Relaxed surfaces of Ag2HgSiSe4 (Pmn21)

Miller indices refer to the conventional cell with roughly a = 8.2 Å, b = 7.3 Å, c = 6.9 Å. A slab's termination, or an adsorbate's site, needn't be the most stable one. Unless it was free, the lattice is the bulk crystal's, which may come from another functional.

A (010) slab (8 Ag, 4 Hg, 16 Se and 4 Si atoms), relaxed in r2SCAN:
32
Lattice="6.9505 0 0 0 8.0984 0 0 0 26.6456" pbc="T T F"
Se 4.218 1.802 7.056
Se 4.218 6.297 7.056
Ag 6.577 2.099 7.959
Ag 6.577 5.999 7.959
Se 1.253 0 8.196
Si 3.559 0 8.331
Hg 3.887 4.049 8.474
Se 1.005 4.049 8.926
Se 4.351 0 10.465
Hg 0.155 0 10.624
Si 0.075 4.049 10.997
Se 4.727 4.049 10.994
Ag 3.35 1.96 11.928
Ag 3.35 6.139 11.928
Se 0.758 2.185 12.161
Se 0.758 5.914 12.161
Se 4.233 1.864 14.485
Se 4.233 6.234 14.485
Ag 6.825 2.089 14.717
Ag 6.825 6.009 14.717
Si 3.55 0 15.649
Se 1.252 0 15.652
Hg 3.63 4.049 16.022
Se 0.876 4.049 16.18
Se 4.481 0 17.72
Hg 0.412 0 18.171
Si 0.084 4.049 18.315
Se 4.728 4.049 18.45
Ag 3.102 1.95 18.686
Ag 3.102 6.149 18.686
Se 0.742 2.248 19.59
Se 0.742 5.851 19.59

A (110) slab (8 Ag, 4 Hg, 16 Se and 4 Si atoms), relaxed in r2SCAN with the first 12 atoms held:
32
Lattice="6.9505 0 0 0 10.9267 0 0 0 24.0487" pbc="T T F"
Se 4.246 7.912 10.084
Ag 6.845 7.8 10.335
Se 0.77 3.283 11.004
Ag 3.37 3.021 11.091
Se 4.322 0.567 11.291
Hg 0.084 0.676 11.412
Hg 3.559 7.249 12.637
Se 0.847 7.359 12.758
Se 4.246 4.643 13.045
Ag 6.845 4.904 12.957
Ag 3.37 0.126 13.714
Se 0.77 0.014 13.965
Se 0.743 2.666 7.187
Se 4.221 10.557 7.61
Hg 3.152 2.003 7.893
Ag 6.594 0.501 8.036
Se 0.524 6.097 8.406
Se 4.632 3.978 8.841
Si 0.006 3.986 8.923
Ag 2.959 5.949 8.983
Se 1.217 9.997 9.62
Si 3.51 10.044 9.726
Si 0.035 8.808 14.323
Se 4.693 8.855 14.429
Ag 6.434 1.977 15.066
Si 3.481 3.94 15.126
Se 1.156 3.948 15.208
Se 3.999 1.829 15.642
Ag 3.118 7.424 16.013
Hg 6.627 5.923 16.156
Se 0.745 8.295 16.439
Se 4.218 5.26 16.861

A (120) slab (16 Ag, 8 Hg, 32 Se and 8 Si atoms), relaxed in r2SCAN with the first 28 atoms held:
64
Lattice="6.9505 0 0 0 17.7804 0 0 0 28.753" pbc="T T F"
Ag 3.37 2.746 11.53
Se 0.77 3.022 11.527
Se 4.246 7.711 12.066
Ag 6.845 7.527 12.271
Se 1.235 9.836 12.288
Si 3.524 9.873 12.369
Si 0.049 14.623 13.042
Se 4.711 14.659 13.124
Ag 3.37 16.968 13.141
Se 0.77 16.784 13.346
Se 4.246 3.693 13.885
Ag 6.845 3.969 13.882
Hg 3.559 6.299 14.294
Se 4.322 10.752 14.31
Se 0.847 6.367 14.443
Hg 0.084 10.819 14.459
Ag 3.37 13.15 14.871
Se 0.77 13.425 14.868
Se 4.246 0.334 15.407
Ag 6.845 0.15 15.612
Se 1.235 2.459 15.629
Si 3.524 2.496 15.711
Si 0.049 7.246 16.384
Se 4.711 7.282 16.465
Ag 3.37 9.591 16.482
Se 0.77 9.407 16.687
Se 4.246 14.097 17.226
Ag 6.845 14.372 17.223
Se 4.233 0.489 7.201
Se 0.778 3.575 7.707
Ag 6.571 1.294 7.844
Hg 3.172 2.667 8.187
Se 4.163 14.951 8.66
Se 1.228 17.188 8.867
Si 3.533 17.106 9.055
Ag 6.557 15.212 9.477
Si 0.013 4.313 9.749
Se 4.638 4.32 9.656
Se 0.537 6.477 9.919
Ag 2.978 6.157 10.424
Se 4.188 10.929 10.44
Hg 3.824 13.516 10.911
Se 4.315 0.311 10.965
Hg 0.124 0.418 11.103
Ag 6.556 11.562 11.11
Se 0.95 13.762 11.151
Se 4.425 3.357 17.602
Ag 3.081 5.556 17.643
Hg 3.599 16.7 17.65
Hg 0.349 3.602 17.842
Se 0.84 16.807 17.788
Se 0.713 6.19 18.313
Ag 6.453 10.961 18.329
Se 4.012 10.642 18.834
Si 3.488 12.805 19.004
Se 1.163 12.799 19.097
Ag 3.082 1.906 19.276
Si 0.058 0.012 19.698
Se 4.703 17.71 19.886
Se 0.687 2.167 20.093
Hg 6.647 14.451 20.566
Ag 3.096 15.824 20.909
Se 4.253 13.543 21.046
Se 0.758 16.629 21.552

A (230) slab (20 Ag, 10 Hg, 40 Se and 10 Si atoms), relaxed in r2SCAN with the first 46 atoms held:
80
Lattice="6.9505 0 0 0 28.3812 0 0 0 26.8598" pbc="T T F"
Hg 0.084 0.521 11.153
Se 4.246 7.877 11.235
Se 1.235 10.013 11.206
Ag 3.37 17.197 11.213
Ag 3.37 2.884 11.287
Se 0.77 3.157 11.252
Si 3.524 10.059 11.282
Si 0.049 14.856 11.391
Se 0.77 17.038 11.439
Se 4.246 21.758 11.422
Ag 6.845 22.031 11.386
Ag 6.845 7.718 11.46
Se 4.711 14.902 11.468
Hg 3.559 24.394 11.521
Se 0.847 24.479 11.661
Se 4.322 11.161 13.106
Hg 0.084 11.245 13.246
Se 0.77 13.881 13.345
Se 4.246 18.601 13.328
Se 1.235 20.738 13.299
Ag 3.37 27.921 13.306
Ag 3.37 13.608 13.38
Si 3.524 20.784 13.375
Se 4.246 4.101 13.515
Ag 6.845 4.375 13.479
Si 0.049 25.58 13.484
Se 0.77 27.762 13.532
Hg 3.559 6.737 13.614
Ag 6.845 18.443 13.553
Se 4.711 25.626 13.561
Se 0.847 6.822 13.754
Se 4.322 21.885 15.199
Hg 0.084 21.97 15.339
Se 4.246 0.945 15.421
Se 1.235 3.081 15.392
Ag 3.37 10.264 15.4
Se 0.77 24.606 15.438
Si 3.524 3.127 15.469
Ag 3.37 24.332 15.474
Ag 6.845 0.786 15.647
Si 0.049 7.923 15.578
Se 0.77 10.106 15.625
Se 4.246 14.826 15.608
Ag 6.845 15.099 15.573
Se 4.711 7.969 15.654
Hg 3.559 17.462 15.707
Se 4.215 0.146 7.217
Se 0.78 3.28 7.394
Ag 6.543 1.042 7.758
Hg 3.174 2.424 7.966
Se 1.212 27.69 9.022
Se 4.137 25.407 9.092
Se 4.638 4.228 9.249
Se 0.536 6.41 9.249
Si 3.518 27.593 9.203
Si 0.014 4.24 9.341
Se 4.222 10.958 9.295
Se 0.779 13.93 9.427
Ag 2.976 6.138 9.788
Ag 6.538 25.809 9.831
Ag 6.621 11.643 9.857
Hg 3.213 13.264 10.038
Se 4.294 0.398 10.994
Se 0.819 17.585 15.866
Hg 6.688 4.719 16.822
Ag 3.146 6.339 17.003
Ag 3.063 20.555 17.028
Ag 6.451 11.845 17.072
Se 4.254 4.053 17.433
Si 3.489 13.743 17.519
Se 0.746 7.025 17.565
Se 4.012 11.573 17.611
Se 1.163 13.755 17.611
Si 0.042 18.771 17.657
Se 4.687 18.673 17.837
Se 0.661 20.956 17.768
Hg 6.65 15.558 18.894
Ag 3.068 16.94 19.101
Se 4.255 14.702 19.466
Se 0.74 17.836 19.642
